Relaxed structures from a DFT study of Ru on S's site in free-standing monolayer 2H-WS2

They can include metastable forms and reference structures, such as a clean host or a free molecule. Learned potentials proposed many of the starting structures, and made any amorphous part.

A slab (RuS71W36, charge -1, net moment 1 μB), relaxed in HSE06:
108
Lattice="18.9535 0 0 -9.4768 16.4142 0 0 0 19" pbc="T T F"
S 0 1.833 7.791
S 3.188 1.821 7.801
S 15.766 1.821 7.802
S -1.585 4.573 7.814
S 1.585 4.573 7.814
S -7.884 15.492 7.812
S -4.719 15.492 7.839
S 4.719 15.491 7.84
S 7.884 15.493 7.812
S 6.33 1.823 7.851
S 9.477 1.823 7.864
S 12.625 1.823 7.852
S 4.746 4.566 7.852
S 7.901 4.563 7.867
S 11.053 4.563 7.867
S 14.208 4.567 7.852
S -3.161 7.301 7.862
S 0 7.297 7.86
S 3.161 7.3 7.862
S 6.32 7.301 7.872
S 9.477 7.301 7.876
S 12.634 7.301 7.872
S -4.739 10.032 7.874
S -1.579 10.029 7.871
S 1.579 10.029 7.871
S 4.739 10.031 7.874
S 7.897 10.035 7.875
S 11.056 10.035 7.875
S -6.317 12.763 7.862
S -3.154 12.76 7.865
S 0 12.76 7.869
S 3.155 12.759 7.866
S 6.317 12.763 7.862
S 9.477 12.768 7.859
S -1.573 15.496 7.86
S 1.574 15.496 7.861
W 0 0.035 9.343
W 1.592 2.719 9.343
W 17.362 2.72 9.343
W 3.167 0.005 9.374
W 6.321 -0.001 9.409
W 12.633 -0.001 9.41
W 15.787 0.005 9.375
W 4.74 2.733 9.396
W 7.898 2.734 9.42
W 11.057 2.735 9.42
W 14.214 2.734 9.396
W -3.156 5.465 9.403
W 0 5.452 9.391
W 3.157 5.465 9.403
W 6.318 5.472 9.421
W 9.477 5.473 9.428
W 12.636 5.472 9.421
W -4.736 8.206 9.429
W -1.579 8.201 9.423
W 1.579 8.201 9.423
W 4.736 8.206 9.429
W 7.897 8.211 9.433
W 11.057 8.211 9.433
W -6.317 10.949 9.429
W -3.157 10.941 9.429
W 0 10.939 9.429
W 3.157 10.941 9.429
W 6.318 10.949 9.43
W 9.477 10.952 9.428
W -7.898 13.693 9.405
W -4.736 13.68 9.414
W -1.578 13.676 9.423
W 1.579 13.676 9.424
W 4.737 13.68 9.415
W 7.898 13.693 9.406
W 0 16.412 9.421
S 3.11 1.82 10.931
S 15.844 1.82 10.931
S -1.558 4.494 10.937
S 1.559 4.493 10.937
S -7.919 15.576 10.927
S 7.919 15.577 10.928
S 6.306 1.822 10.967
S 9.477 1.822 10.978
S 12.648 1.823 10.968
S 4.729 4.549 10.965
S 14.225 4.55 10.965
S 7.894 4.556 10.981
S 11.06 4.557 10.981
S -3.152 7.277 10.977
S 0 7.267 10.968
S 3.152 7.276 10.977
S 6.315 7.292 10.986
S 9.477 7.296 10.989
S 12.639 7.292 10.985
S -4.738 10.032 10.987
S -1.579 10.023 10.985
S 1.579 10.023 10.985
S 4.738 10.032 10.987
S 7.898 10.04 10.988
S 11.056 10.04 10.988
S -6.324 12.788 10.975
S -3.162 12.771 10.98
S 0 12.766 10.984
S 3.162 12.77 10.981
S 6.325 12.787 10.975
S 9.477 12.793 10.972
S -4.748 15.513 10.957
S -1.583 15.504 10.976
S 1.583 15.504 10.977
S 4.748 15.513 10.957
Ru 0 1.786 11.209

A slab (RuS71W36, charge -1, net moment 3 μB), relaxed in HSE06:
108
Lattice="18.9535 0 0 -9.4768 16.4142 0 0 0 19" pbc="T T F"
S 0 1.834 7.734
S 3.201 1.816 7.766
S 6.33 1.826 7.833
S 9.477 1.825 7.846
S 12.624 1.825 7.833
S 15.754 1.815 7.767
S -1.587 4.573 7.782
S 1.588 4.577 7.78
S 4.75 4.563 7.83
S 14.204 4.562 7.832
S -3.166 7.296 7.834
S 0 7.301 7.822
S 3.167 7.298 7.833
S -4.743 10.031 7.849
S -1.582 10.03 7.84
S 1.581 10.03 7.839
S 4.743 10.031 7.849
S -6.322 12.767 7.84
S -3.156 12.76 7.839
S -0.001 12.762 7.84
S 3.155 12.76 7.838
S 6.321 12.767 7.839
S 9.477 12.772 7.84
S -7.891 15.5 7.792
S -4.717 15.491 7.814
S -1.573 15.498 7.837
S 1.572 15.498 7.837
S 4.716 15.491 7.813
S 7.889 15.499 7.79
S 7.902 4.562 7.85
S 11.052 4.562 7.851
S 6.323 7.299 7.851
S 9.477 7.3 7.858
S 12.631 7.299 7.852
S 7.9 10.035 7.855
S 11.054 10.035 7.855
W 3.17 0.009 9.348
W 15.782 0.007 9.348
W -0.003 0.056 9.319
W 1.599 2.702 9.282
W 17.356 2.697 9.286
W 0.001 5.454 9.348
W 4.735 2.727 9.374
W 7.897 2.734 9.404
W 11.057 2.734 9.404
W 14.219 2.726 9.375
W 3.156 5.461 9.372
W 6.318 5.471 9.402
W 9.477 5.473 9.412
W 12.636 5.47 9.403
W 15.799 5.46 9.374
W -4.737 8.205 9.405
W -1.578 8.2 9.389
W 1.578 8.2 9.388
W 4.737 8.205 9.404
W 7.897 8.212 9.414
W 11.057 8.212 9.414
W -3.158 10.941 9.401
W 0 10.938 9.398
W 3.158 10.941 9.401
W -6.319 10.951 9.407
W 6.318 10.951 9.407
W 9.477 10.956 9.409
W -7.901 13.7 9.386
W -4.737 13.681 9.389
W -1.579 13.675 9.397
W 1.578 13.675 9.397
W 4.736 13.68 9.389
W 7.899 13.699 9.385
W -3.156 16.412 9.387
W 0 16.412 9.399
W 3.155 16.412 9.387
S 3.098 1.809 10.918
S 6.302 1.82 10.948
S 12.651 1.819 10.949
S 15.854 1.806 10.92
S -1.551 4.484 10.892
S 1.553 4.485 10.891
S 4.724 4.546 10.939
S 14.23 4.545 10.94
S -3.147 7.274 10.948
S 0 7.263 10.929
S 3.148 7.274 10.947
S -4.749 15.512 10.932
S 4.747 15.51 10.932
S -7.915 15.583 10.908
S 7.912 15.582 10.909
S 9.477 1.819 10.96
S 7.892 4.556 10.964
S 11.061 4.556 10.965
S 6.312 7.293 10.964
S 9.477 7.298 10.971
S 12.641 7.292 10.965
S -4.736 10.032 10.962
S -1.578 10.02 10.954
S 1.578 10.02 10.954
S 4.736 10.032 10.961
S 7.897 10.043 10.968
S 11.056 10.043 10.968
S -6.324 12.791 10.952
S -3.162 12.769 10.954
S 0 12.763 10.955
S 3.161 12.768 10.953
S 6.323 12.79 10.951
S 9.476 12.798 10.952
S -1.584 15.501 10.953
S 1.583 15.501 10.953
Ru 0 1.802 11.266

A slab (RuS71W36, charge -2), relaxed in r2SCAN+rVV10:
108
Lattice="19.0199 0 0 -9.5099 16.4717 0 0 0 19" pbc="T T F"
S 0 1.829 7.864
S 3.189 1.829 7.876
S 6.35 1.825 7.91
S 9.51 1.826 7.921
S 12.67 1.825 7.91
S 15.829 1.828 7.874
S -1.594 4.593 7.874
S 1.595 4.591 7.876
S 4.761 4.578 7.907
S 7.927 4.573 7.922
S 11.092 4.573 7.921
S 14.259 4.578 7.907
S -3.172 7.331 7.91
S 0 7.336 7.898
S 3.171 7.33 7.91
S 6.34 7.323 7.922
S 9.51 7.32 7.926
S 12.68 7.323 7.922
S -4.752 10.067 7.921
S -1.584 10.071 7.917
S 1.584 10.07 7.918
S 4.752 10.067 7.921
S 7.923 10.064 7.922
S 11.097 10.064 7.922
S -6.332 12.804 7.91
S -3.165 12.809 7.918
S 0 12.811 7.92
S 3.165 12.809 7.918
S 6.332 12.804 7.91
S 9.51 12.804 7.908
S -7.917 15.54 7.878
S -4.742 15.548 7.899
S 4.742 15.548 7.898
S 7.917 15.539 7.878
S -1.582 15.552 7.918
S 1.581 15.552 7.918
W 0 0.012 9.446
W -1.58 2.741 9.437
W 1.577 2.739 9.442
W 4.761 2.742 9.46
W 7.924 2.74 9.481
W 11.096 2.74 9.481
W 14.259 2.742 9.459
W -3.17 5.496 9.459
W 0 5.504 9.453
W 3.171 5.496 9.46
W 6.34 5.49 9.478
W 9.51 5.488 9.485
W 12.68 5.49 9.478
W -4.751 8.236 9.481
W -1.583 8.238 9.473
W 1.582 8.238 9.474
W 4.751 8.236 9.481
W 7.923 8.236 9.486
W 11.096 8.236 9.486
W -6.337 10.983 9.482
W -3.166 10.983 9.482
W 0 10.982 9.482
W 3.166 10.983 9.482
W 6.337 10.983 9.482
W 9.51 10.981 9.479
W -7.92 13.721 9.461
W -4.751 13.726 9.474
W -1.584 13.725 9.482
W 1.584 13.725 9.482
W 4.751 13.726 9.474
W 7.92 13.721 9.461
W -6.328 16.464 9.455
W -3.169 16.467 9.474
W 0 16.467 9.482
W 3.169 16.467 9.474
W 6.327 16.464 9.454
S 3.126 1.828 11.007
S 6.329 1.827 11.037
S 9.51 1.826 11.043
S 12.691 1.827 11.036
S 15.895 1.828 11.006
S -1.561 4.536 11.005
S 1.561 4.537 11.007
S 4.745 4.569 11.028
S 7.921 4.572 11.043
S 11.099 4.572 11.043
S 14.275 4.569 11.027
S -3.162 7.311 11.036
S 0 7.316 11.032
S 3.162 7.311 11.037
S 6.335 7.318 11.043
S 9.51 7.32 11.046
S 12.685 7.318 11.043
S -4.752 10.067 11.044
S -1.584 10.063 11.043
S 1.583 10.063 11.043
S 4.752 10.067 11.044
S 7.924 10.07 11.044
S 11.096 10.07 11.044
S -6.343 12.821 11.037
S -3.172 12.813 11.043
S 0 12.811 11.046
S 3.171 12.813 11.043
S 6.343 12.821 11.037
S 9.51 12.822 11.029
S -7.945 15.595 11.009
S -4.759 15.558 11.033
S -1.588 15.556 11.043
S 1.588 15.556 11.043
S 4.759 15.558 11.033
S 7.945 15.595 11.008
Ru -0.002 1.831 11.136

A slab (RuS71W36, charge -2, net moment 2 μB), relaxed in r2SCAN+rVV10:
108
Lattice="19.0199 0 0 -9.5099 16.4717 0 0 0 19" pbc="T T F"
S -0.001 1.845 7.817
S 3.205 1.829 7.826
S 15.813 1.828 7.826
S -1.59 4.588 7.848
S 1.59 4.588 7.848
S -7.905 15.55 7.841
S 7.904 15.549 7.839
S 6.356 1.829 7.882
S 9.509 1.83 7.894
S 12.663 1.829 7.882
S 4.764 4.584 7.888
S 7.929 4.582 7.902
S 11.09 4.582 7.902
S 14.255 4.583 7.887
S -3.174 7.325 7.902
S -0.001 7.32 7.899
S 3.173 7.325 7.901
S 6.342 7.331 7.909
S 9.51 7.331 7.914
S 12.677 7.331 7.91
S -4.757 10.066 7.914
S -1.585 10.061 7.911
S 1.584 10.061 7.911
S 4.756 10.066 7.913
S 7.927 10.075 7.915
S 11.092 10.075 7.915
S -6.339 12.809 7.899
S -3.166 12.802 7.902
S -0.001 12.8 7.906
S 3.165 12.802 7.901
S 6.338 12.809 7.899
S 9.509 12.819 7.896
S -4.73 15.542 7.868
S -1.576 15.548 7.894
S 1.575 15.548 7.894
S 4.729 15.542 7.868
W -0.002 0.038 9.369
W 3.19 0.012 9.407
W 15.831 0.011 9.407
W 1.611 2.725 9.377
W 4.76 2.737 9.428
W 14.258 2.737 9.428
W 17.408 2.725 9.378
W -3.166 5.48 9.443
W 0.001 5.47 9.433
W 3.164 5.48 9.442
W -7.925 13.748 9.442
W 7.923 13.748 9.442
W -3.166 16.469 9.443
W 3.165 16.469 9.443
W 9.51 0.001 9.456
W 7.928 2.744 9.455
W 11.091 2.743 9.455
W 6.342 5.494 9.459
W 9.51 5.494 9.467
W 12.679 5.494 9.459
W -4.754 8.233 9.471
W -1.584 8.225 9.465
W 1.583 8.225 9.465
W 4.754 8.234 9.47
W 7.924 8.244 9.474
W 11.096 8.244 9.475
W -6.34 10.99 9.471
W -3.169 10.981 9.47
W -0.001 10.974 9.47
W 3.169 10.981 9.47
W 6.338 10.99 9.471
W 9.51 11.002 9.47
W -4.751 13.729 9.451
W -1.586 13.722 9.461
W 1.584 13.722 9.461
W 4.75 13.729 9.451
S 3.13 1.826 10.97
S 6.331 1.829 11.005
S 9.509 1.829 11.017
S 12.688 1.828 11.005
S 15.889 1.825 10.97
S -1.564 4.501 10.979
S 1.565 4.5 10.979
S 4.747 4.56 11.001
S 7.922 4.573 11.02
S 11.097 4.573 11.02
S 14.272 4.559 11.002
S -3.165 7.299 11.021
S -0.001 7.288 11.014
S 3.164 7.299 11.021
S 6.338 7.318 11.029
S 9.509 7.323 11.031
S 12.682 7.318 11.029
S -4.755 10.067 11.031
S -1.585 10.056 11.029
S 1.584 10.056 11.028
S 4.754 10.067 11.031
S 7.927 10.081 11.031
S 11.092 10.081 11.032
S -6.347 12.839 11.016
S -3.174 12.817 11.022
S -0.001 12.809 11.024
S 3.173 12.817 11.022
S 6.346 12.839 11.015
S 9.509 12.851 11.013
S -7.944 15.648 10.963
S -4.761 15.567 10.996
S -1.587 15.559 11.014
S 1.586 15.559 11.014
S 4.76 15.567 10.996
S 7.943 15.648 10.964
Ru -0.002 1.793 11.183

A slab (RuS71W36, charge -2), relaxed in HSE06:
108
Lattice="18.9535 0 0 -9.4768 16.4142 0 0 0 19" pbc="T T F"
S 0 1.823 7.861
S 3.178 1.823 7.862
S 6.327 1.82 7.894
S 9.477 1.82 7.903
S 12.628 1.82 7.894
S 15.777 1.823 7.862
S -1.588 4.575 7.861
S 1.589 4.575 7.861
S 4.744 4.562 7.892
S 7.9 4.558 7.904
S 11.055 4.558 7.904
S 14.21 4.562 7.891
S -3.16 7.304 7.893
S 0 7.309 7.882
S 3.161 7.304 7.893
S 6.318 7.297 7.904
S 9.477 7.295 7.907
S 12.636 7.297 7.904
S -4.736 10.032 7.903
S -1.578 10.035 7.899
S 1.579 10.035 7.899
S 4.737 10.032 7.903
S 7.896 10.03 7.904
S 11.059 10.03 7.904
S -6.311 12.761 7.894
S -3.154 12.765 7.9
S 0 12.766 7.902
S 3.155 12.765 7.9
S 6.312 12.76 7.894
S 9.477 12.76 7.893
S -7.889 15.487 7.864
S -4.726 15.495 7.883
S -1.576 15.499 7.9
S 1.577 15.499 7.9
S 4.727 15.495 7.883
S 7.889 15.486 7.864
W 0 0.007 9.426
W -1.575 2.733 9.421
W 1.577 2.733 9.42
W 4.744 2.733 9.44
W 14.211 2.733 9.44
W -3.159 5.476 9.44
W 0 5.484 9.432
W 3.16 5.476 9.44
W -7.893 13.675 9.441
W 7.894 13.674 9.441
W -6.306 16.408 9.434
W 6.307 16.408 9.434
W 7.897 2.731 9.459
W 11.057 2.731 9.459
W 6.318 5.471 9.457
W 9.477 5.469 9.463
W 12.636 5.471 9.457
W -4.734 8.208 9.459
W -1.577 8.21 9.452
W 1.578 8.21 9.452
W 4.735 8.208 9.459
W 7.896 8.207 9.463
W 11.058 8.207 9.463
W -6.314 10.945 9.46
W -3.155 10.944 9.46
W 0.001 10.944 9.459
W 3.156 10.944 9.46
W 6.315 10.945 9.46
W 9.477 10.943 9.457
W -4.734 13.678 9.453
W -1.578 13.677 9.459
W 1.579 13.677 9.459
W 4.735 13.678 9.452
W -3.157 16.41 9.452
W 0 16.41 9.46
W 3.158 16.41 9.452
S 3.115 1.822 10.983
S 6.308 1.821 11.01
S 9.477 1.82 11.017
S 12.646 1.821 11.01
S 15.839 1.822 10.983
S -1.556 4.522 10.983
S 1.556 4.521 10.982
S 4.73 4.554 11.003
S 7.894 4.556 11.017
S 11.06 4.556 11.016
S 14.225 4.554 11.003
S -3.151 7.287 11.01
S 0 7.29 11.006
S 3.152 7.287 11.01
S 6.314 7.293 11.017
S 9.477 7.295 11.019
S 12.64 7.293 11.017
S -4.735 10.032 11.017
S -1.578 10.028 11.015
S 1.579 10.028 11.015
S 4.736 10.032 11.017
S 7.897 10.034 11.017
S 11.058 10.034 11.017
S -6.32 12.776 11.011
S -3.159 12.768 11.016
S 0.001 12.766 11.018
S 3.16 12.768 11.016
S 6.321 12.776 11.011
S 9.477 12.777 11.004
S -7.916 15.541 10.985
S -4.742 15.504 11.007
S -1.581 15.502 11.015
S 1.582 15.502 11.015
S 4.743 15.504 11.007
S 7.917 15.54 10.985
Ru 0 1.825 11.139

A slab (RuS71W36, charge +1, net moment 3 μB), relaxed in rev-vdW-DF2:
108
Lattice="19.0394 0 0 -9.5197 16.4886 0 0 0 19" pbc="T T F"
S 0 1.832 7.771
S 3.195 1.828 7.838
S 15.845 1.829 7.838
S -1.594 4.601 7.838
S 1.595 4.601 7.838
S -7.919 15.555 7.838
S 7.919 15.555 7.838
S 6.354 1.838 7.889
S 9.52 1.836 7.9
S 12.686 1.838 7.889
S 4.767 4.584 7.886
S 7.936 4.583 7.902
S 11.104 4.583 7.902
S 14.273 4.584 7.886
S -3.182 7.332 7.89
S 3.182 7.332 7.889
S 6.35 7.329 7.902
S 9.52 7.328 7.906
S 12.689 7.329 7.902
S 0 7.352 7.875
S -4.763 10.074 7.9
S -1.59 10.081 7.893
S 1.59 10.081 7.893
S 4.763 10.074 7.9
S 7.934 10.073 7.902
S 11.106 10.073 7.902
S -6.347 12.815 7.889
S -3.171 12.82 7.893
S 0 12.825 7.896
S 3.171 12.82 7.893
S 6.348 12.815 7.889
S 9.52 12.817 7.886
S -4.74 15.561 7.875
S -1.581 15.573 7.893
S 1.581 15.573 7.893
S 4.74 15.561 7.875
W 0 0.027 9.37
W 3.173 0 9.419
W 15.866 0 9.419
W -1.563 2.735 9.371
W 1.564 2.735 9.37
W 0 5.496 9.419
W 6.347 0.003 9.462
W 9.52 0.002 9.473
W 12.693 0.003 9.462
W 4.751 2.748 9.452
W 7.931 2.75 9.476
W 11.108 2.75 9.476
W 14.288 2.748 9.452
W -3.168 5.489 9.452
W 3.169 5.489 9.452
W 6.345 5.495 9.474
W 9.52 5.497 9.481
W 12.694 5.495 9.474
W -4.76 8.242 9.476
W -1.589 8.243 9.462
W 1.589 8.243 9.462
W 4.761 8.242 9.475
W 7.934 8.244 9.481
W 11.106 8.244 9.481
W -6.349 10.993 9.476
W -3.175 10.991 9.473
W 0 10.991 9.47
W 3.175 10.991 9.473
W 6.349 10.993 9.475
W 9.52 10.994 9.474
W -7.937 13.748 9.452
W -4.762 13.739 9.462
W -1.587 13.741 9.47
W 1.588 13.741 9.47
W 4.762 13.739 9.462
W 7.937 13.748 9.452
S 3.115 1.82 10.995
S 6.33 1.833 11.039
S 12.709 1.833 11.039
S 15.924 1.82 10.995
S -1.547 4.536 10.995
S 1.547 4.536 10.995
S 4.747 4.573 11.036
S 14.292 4.573 11.037
S -3.165 7.314 11.039
S 0 7.312 11.022
S 3.166 7.314 11.039
S -1.586 10.071 11.045
S 1.586 10.071 11.045
S -6.355 12.838 11.039
S -3.178 12.827 11.045
S 0 12.824 11.046
S 3.178 12.827 11.045
S 6.355 12.838 11.039
S 9.52 12.839 11.037
S -7.952 15.629 10.995
S -4.774 15.581 11.022
S -1.591 15.575 11.045
S 1.591 15.575 11.045
S 4.774 15.58 11.021
S 7.952 15.629 10.995
S 9.52 1.833 11.051
S 7.929 4.579 11.054
S 11.11 4.579 11.054
S 6.344 7.325 11.054
S 9.52 7.328 11.058
S 12.696 7.325 11.054
S -4.76 10.076 11.051
S 4.76 10.076 11.051
S 7.934 10.08 11.054
S 11.105 10.08 11.054
Ru 0.001 1.832 11.229

A slab (RuS71W36, net moment 2 μB), relaxed in rev-vdW-DF2:
108
Lattice="19.0394 0 0 -9.5197 16.4886 0 0 0 19" pbc="T T F"
S 0.001 1.832 7.744
S 3.188 1.831 7.808
S 15.848 1.832 7.805
S -1.594 4.6 7.808
S 1.594 4.595 7.808
S 0.002 7.347 7.847
S -7.921 15.556 7.81
S -4.742 15.565 7.847
S 4.74 15.562 7.84
S 7.924 15.556 7.806
S 6.35 1.838 7.868
S 9.52 1.837 7.88
S 12.69 1.839 7.867
S 4.766 4.582 7.863
S 7.935 4.582 7.883
S 11.104 4.582 7.883
S 14.274 4.582 7.861
S -3.18 7.333 7.862
S 3.18 7.33 7.865
S 6.35 7.328 7.882
S 9.52 7.327 7.887
S 12.69 7.328 7.881
S -4.763 10.075 7.876
S -1.588 10.081 7.867
S 1.59 10.081 7.868
S 4.764 10.074 7.877
S 7.934 10.073 7.881
S 11.105 10.073 7.88
S -6.346 12.816 7.863
S -3.17 12.821 7.868
S 0 12.825 7.87
S 3.171 12.82 7.868
S 6.349 12.817 7.865
S 9.519 12.818 7.86
S -1.582 15.574 7.87
S 1.581 15.574 7.869
W -0.003 0.04 9.339
W -1.556 2.727 9.338
W 1.559 2.732 9.345
W 3.169 0.002 9.393
W 6.344 0.002 9.437
W 9.52 0.001 9.45
W 12.696 0.001 9.435
W 15.867 -0.001 9.387
W 4.744 2.746 9.428
W 14.297 2.745 9.427
W -3.166 5.489 9.422
W 0.001 5.49 9.392
W 3.165 5.486 9.426
W -1.586 8.242 9.434
W 1.588 8.242 9.435
W -3.173 10.992 9.446
W 0.001 10.992 9.444
W 3.174 10.992 9.447
W -7.936 13.75 9.422
W -4.762 13.742 9.435
W -1.587 13.741 9.445
W 1.588 13.741 9.444
W 4.762 13.742 9.434
W 7.938 13.754 9.424
W 7.929 2.748 9.455
W 11.111 2.748 9.455
W 6.343 5.494 9.453
W 9.52 5.495 9.462
W 12.698 5.494 9.452
W -4.757 8.242 9.45
W 4.758 8.241 9.452
W 7.933 8.244 9.461
W 11.107 8.244 9.46
W -6.347 10.995 9.45
W 6.348 10.996 9.452
W 9.52 10.997 9.451
S 3.093 1.822 10.97
S 6.323 1.831 11.016
S 9.52 1.83 11.028
S 12.718 1.83 11.014
S 15.952 1.815 10.964
S -1.545 4.523 10.958
S 1.543 4.519 10.967
S 4.74 4.57 11.012
S 7.927 4.577 11.033
S 11.114 4.577 11.032
S 14.301 4.569 11.01
S -3.161 7.312 11.011
S 0 7.307 10.994
S 3.161 7.31 11.013
S 6.34 7.325 11.031
S 9.52 7.329 11.037
S 12.7 7.325 11.03
S -4.758 10.077 11.024
S -1.585 10.07 11.017
S 1.586 10.07 11.018
S 4.759 10.078 11.026
S 7.934 10.084 11.03
S 11.107 10.084 11.029
S -6.355 12.843 11.012
S -3.178 12.829 11.017
S 0.001 12.825 11.019
S 3.179 12.829 11.017
S 6.357 12.845 11.012
S 9.52 12.847 11.009
S -7.962 15.638 10.958
S -4.779 15.583 10.996
S -1.593 15.574 11.02
S 1.594 15.575 11.019
S 4.778 15.582 10.994
S 7.959 15.65 10.961
Ru -0.025 1.816 11.256

A slab (RuS71W36, charge -1, net moment 1 μB), relaxed in rev-vdW-DF2:
108
Lattice="19.0394 0 0 -9.5197 16.4886 0 0 0 19" pbc="T T F"
S 0 1.833 7.776
S 3.191 1.832 7.827
S 15.849 1.831 7.826
S -1.595 4.596 7.827
S 1.595 4.596 7.828
S -7.924 15.558 7.827
S 7.924 15.558 7.826
S 6.353 1.835 7.877
S 9.52 1.835 7.889
S 12.686 1.835 7.877
S 4.764 4.583 7.875
S 7.935 4.582 7.895
S 11.105 4.582 7.895
S 14.275 4.583 7.874
S -3.179 7.333 7.878
S 3.179 7.332 7.878
S 6.349 7.329 7.896
S 9.52 7.328 7.902
S 12.691 7.329 7.895
S 0 7.351 7.853
S -4.762 10.075 7.89
S -1.588 10.081 7.879
S 1.588 10.081 7.879
S 4.762 10.075 7.89
S 7.934 10.074 7.895
S 11.106 10.074 7.895
S -6.346 12.817 7.877
S -3.169 12.82 7.879
S 0 12.824 7.88
S 3.169 12.82 7.878
S 6.346 12.817 7.876
S 9.52 12.819 7.873
S -4.739 15.561 7.852
S -1.581 15.572 7.878
S 1.581 15.571 7.878
S 4.739 15.561 7.851
W 0 0.037 9.374
W -1.555 2.729 9.375
W 1.555 2.729 9.375
W 4.75 2.744 9.436
W 14.289 2.743 9.436
W -3.165 5.49 9.436
W 0 5.506 9.41
W 3.165 5.49 9.437
W -1.584 8.245 9.447
W 1.584 8.245 9.447
W -4.758 13.742 9.446
W 4.758 13.742 9.445
W -7.934 13.751 9.435
W 7.934 13.751 9.435
W -6.338 16.483 9.409
W -3.174 16.486 9.446
W 3.174 16.486 9.445
W 6.338 16.483 9.408
W 7.93 2.745 9.465
W 11.11 2.745 9.464
W 6.342 5.493 9.464
W 9.52 5.495 9.474
W 12.698 5.493 9.464
W -4.756 8.243 9.465
W 4.756 8.243 9.465
W 7.932 8.245 9.474
W 11.108 8.245 9.474
W -6.346 10.997 9.464
W -3.172 10.993 9.459
W 0 10.993 9.455
W 3.172 10.993 9.459
W 6.346 10.997 9.464
W 9.52 10.998 9.463
W -1.586 13.74 9.455
W 1.586 13.74 9.455
W 0 16.487 9.458
S 3.096 1.817 10.978
S 6.325 1.827 11.025
S 9.52 1.828 11.037
S 12.715 1.827 11.024
S 15.943 1.817 10.977
S -1.537 4.52 10.978
S 1.536 4.52 10.978
S 4.738 4.567 11.022
S 7.926 4.575 11.043
S 11.114 4.575 11.042
S 14.302 4.567 11.022
S -3.159 7.312 11.025
S 0 7.316 11.012
S 3.159 7.312 11.026
S 6.339 7.325 11.043
S 9.52 7.328 11.048
S 12.701 7.324 11.042
S -4.756 10.079 11.038
S -1.585 10.072 11.029
S 1.585 10.072 11.029
S 4.756 10.079 11.038
S 7.932 10.085 11.042
S 11.107 10.085 11.042
S -6.354 12.846 11.024
S -3.176 12.829 11.029
S 0 12.825 11.03
S 3.176 12.829 11.028
S 6.353 12.846 11.024
S 9.52 12.85 11.021
S -7.959 15.647 10.977
S -4.77 15.578 11.011
S -1.592 15.573 11.029
S 1.592 15.573 11.028
S 4.77 15.578 11.01
S 7.959 15.647 10.976
Ru 0 1.833 11.224

A slab (RuS71W36, charge -2), relaxed in rev-vdW-DF2:
108
Lattice="19.0394 0 0 -9.5197 16.4886 0 0 0 19" pbc="T T F"
S 0 1.832 7.845
S 3.189 1.833 7.856
S 6.355 1.828 7.887
S 9.52 1.828 7.897
S 12.684 1.827 7.886
S 15.849 1.832 7.855
S -1.595 4.595 7.855
S 1.595 4.594 7.856
S 4.765 4.583 7.885
S 7.935 4.579 7.899
S 11.104 4.579 7.898
S 14.275 4.583 7.885
S -3.174 7.338 7.886
S 0 7.343 7.874
S 3.174 7.338 7.887
S 6.346 7.331 7.899
S 9.52 7.328 7.903
S 12.693 7.331 7.899
S -4.757 10.079 7.898
S -1.585 10.081 7.894
S 1.585 10.081 7.894
S 4.756 10.079 7.898
S 7.931 10.076 7.899
S 11.109 10.076 7.899
S -6.339 12.819 7.887
S -3.169 12.824 7.894
S 0 12.825 7.897
S 3.168 12.824 7.894
S 6.338 12.819 7.887
S 9.52 12.819 7.886
S -7.927 15.559 7.858
S -4.748 15.565 7.875
S -1.584 15.569 7.894
S 1.584 15.569 7.894
S 4.747 15.565 7.874
S 7.927 15.559 7.857
W 0 0.015 9.441
W -1.577 2.743 9.434
W 1.576 2.742 9.437
W 14.274 2.745 9.45
W -3.173 5.503 9.45
W 0 5.512 9.445
W -6.333 16.481 9.446
W 6.333 16.481 9.445
W 4.766 2.745 9.45
W 7.932 2.743 9.471
W 11.108 2.743 9.47
W 3.173 5.503 9.45
W 6.346 5.496 9.468
W 9.52 5.494 9.475
W 12.694 5.496 9.468
W -4.755 8.246 9.471
W -1.583 8.247 9.463
W 1.583 8.247 9.463
W 4.755 8.246 9.471
W 7.931 8.245 9.475
W 11.108 8.245 9.475
W -6.343 10.996 9.471
W -3.169 10.995 9.471
W 0 10.994 9.471
W 3.169 10.995 9.471
W 6.343 10.996 9.471
W 9.52 10.993 9.468
W -7.928 13.737 9.451
W -4.756 13.742 9.464
W -1.585 13.74 9.471
W 1.585 13.74 9.471
W 4.756 13.742 9.464
W 7.927 13.737 9.451
W -3.173 16.485 9.463
W 0 16.484 9.471
W 3.173 16.484 9.463
S 3.129 1.829 11.012
S 6.335 1.829 11.039
S 9.52 1.829 11.045
S 12.704 1.829 11.039
S 15.911 1.829 11.011
S -1.562 4.543 11.011
S 1.562 4.544 11.011
S 4.749 4.574 11.031
S 7.929 4.577 11.045
S 11.11 4.577 11.045
S 14.29 4.574 11.031
S -3.165 7.32 11.039
S 0 7.325 11.037
S 3.165 7.32 11.039
S 6.341 7.327 11.045
S 9.52 7.328 11.048
S 12.698 7.326 11.045
S -4.757 10.078 11.045
S -1.585 10.074 11.044
S 1.585 10.074 11.044
S 4.757 10.078 11.045
S 7.932 10.081 11.046
S 11.107 10.081 11.046
S -6.349 12.836 11.04
S -3.175 12.827 11.045
S 0 12.825 11.047
S 3.175 12.827 11.045
S 6.349 12.836 11.04
S 9.52 12.837 11.032
S -7.952 15.612 11.013
S -4.763 15.574 11.038
S -1.59 15.573 11.044
S 1.59 15.573 11.044
S 4.762 15.574 11.037
S 7.951 15.612 11.013
Ru 0 1.833 11.155
